Relaxed crystal structures

Ba2MgBiN (P4/mmm), relaxed in r2SCAN+rVV10:
{"group": "P4/mmm", "cell": {"a": 5.759, "c": 4.288}, "sites": [["Ba", "2f", 0, 0.5, 0], ["Mg", "1b", 0, 0, 0.5], ["Bi", "1d", 0.5, 0.5, 0.5], ["N", "1a", 0, 0, 0]]}

Ba2BiRhN2 (P4/mmm), relaxed in r2SCAN+rVV10:
{"group": "P4/mmm", "cell": {"a": 5.687, "c": 4.874}, "sites": [["Ba", "2f", 0, 0.5, 0], ["Rh", "1b", 0, 0, 0.5], ["Bi", "1d", 0.5, 0.5, 0.5], ["N", "2g", 0, 0, 0.1248]]}

Ba2BiRhN2 (Cmmm), no spin, relaxed in r2SCAN+rVV10:
{"group": "Cmmm", "cell": {"a": 7.35, "b": 8.662, "c": 4.877}, "sites": [["Ba", "4e", 0.25, 0.25, 0], ["Rh", "2d", 0, 0, 0.5], ["Bi", "2c", 0.5, 0, 0.5], ["N", "4k", 0, 0, 0.1246]]}

Ba2BeBiN (P42/m), relaxed in r2SCAN+rVV10:
{"group": "P4_2/m", "cell": {"a": 8.221, "c": 5.835}, "sites": [["Ba", "4j", 0.2866, 0.1732, 0], ["Be", "2e", 0, 0, 0.25], ["Bi", "2c", 0, 0.5, 0], ["N", "2a", 0, 0, 0]]}

Ba2BeBiN (Cmcm), relaxed in r2SCAN+rVV10:
{"group": "Cmcm", "cell": {"a": 6.795, "b": 15.611, "c": 5.989}, "sites": [["Ba", "4c", 0, 0.1784, 0.25], ["Ba", "4c", 0, 0.4376, 0.25], ["Be", "4a", 0, 0, 0], ["Bi", "4c", 0, 0.6743, 0.25], ["N", "4c", 0, 0.9999, 0.25]]}

Ba2BeBiN (P21/m), no spin, relaxed in r2SCAN+rVV10:
{"group": "P2_1/m", "cell": {"a": 7.701, "b": 5.76, "c": 8.59, "beta": 116.5}, "sites": [["Ba", "2e", 0.2242, 0.25, 0.3833], ["Ba", "2e", 0.3043, 0.25, 0.8896], ["Be", "2a", 0, 0, 0], ["Bi", "2e", 0.6876, 0.25, 0.3415], ["N", "2e", 0.0641, 0.25, 0.0287]]}

Ba2BiTaN2 (P21/m), no spin, relaxed in r2SCAN+rVV10:
{"group": "P2_1/m", "cell": {"a": 6.833, "b": 5.789, "c": 8.013, "beta": 93.02}, "sites": [["Ba", "2e", 0.043, 0.25, 0.371], ["Ba", "2e", 0.2807, 0.25, 0.8764], ["Bi", "2e", 0.7853, 0.25, 0.852], ["Ta", "2e", 0.5592, 0.25, 0.5399], ["N", "4f", 0.3218, 0.0089, 0.5721]]}

Ba2BiNbN2 (P21/m), relaxed in r2SCAN+rVV10:
{"group": "P2_1/m", "cell": {"a": 6.849, "b": 5.802, "c": 8.002, "beta": 92.81}, "sites": [["Ba", "2e", 0.0463, 0.25, 0.3677], ["Ba", "2e", 0.2809, 0.25, 0.8742], ["Bi", "2e", 0.785, 0.25, 0.8557], ["Nb", "2e", 0.5658, 0.25, 0.5385], ["N", "4f", 0.3191, 0.0074, 0.5702]]}

Ba2BiNbN2 (C2/m), no spin, relaxed in r2SCAN+rVV10:
{"group": "C2/m", "cell": {"a": 18.538, "b": 5.832, "c": 6.866, "beta": 92.14}, "sites": [["Ba", "4i", 0.1973, 0, 0.4317], ["Ba", "4i", 0.4117, 0, 0.2355], ["Bi", "4i", 0.3959, 0, 0.7273], ["Nb", "4i", 0.2642, 0, 0.934], ["N", "8j", 0.2851, 0.2419, 0.1811]]}

Ba2ZnBiN (P21/m), relaxed in r2SCAN+rVV10:
{"group": "P2_1/m", "cell": {"a": 7.093, "b": 5.961, "c": 7.656, "beta": 96.21}, "sites": [["Ba", "2e", 0.2034, 0.25, 0.3875], ["Ba", "2e", 0.4359, 0.25, 0.8665], ["Zn", "2a", 0, 0, 0], ["Bi", "2e", 0.7002, 0.25, 0.3438], ["N", "2e", 0.153, 0.25, 0.0401]]}

Ba2BeBiN (P21/m), relaxed in r2SCAN+rVV10:
{"group": "P2_1/m", "cell": {"a": 7.705, "b": 5.761, "c": 8.591, "beta": 116.61}, "sites": [["Ba", "2e", 0.2247, 0.25, 0.3835], ["Ba", "2e", 0.3035, 0.25, 0.8892], ["Be", "2a", 0, 0, 0], ["Bi", "2e", 0.6876, 0.25, 0.3415], ["N", "2e", 0.0639, 0.25, 0.0287]]}

Ba2BeBiN (Cmcm), relaxed in r2SCAN:
{"group": "Cmcm", "cell": {"a": 8.7, "b": 15.669, "c": 5.52}, "sites": [["Ba", "8g", 0.2484, 0.3619, 0.25], ["Be", "4a", 0, 0, 0], ["Bi", "4c", 0, 0.6758, 0.25], ["N", "4c", 0, 0.9606, 0.25]]}
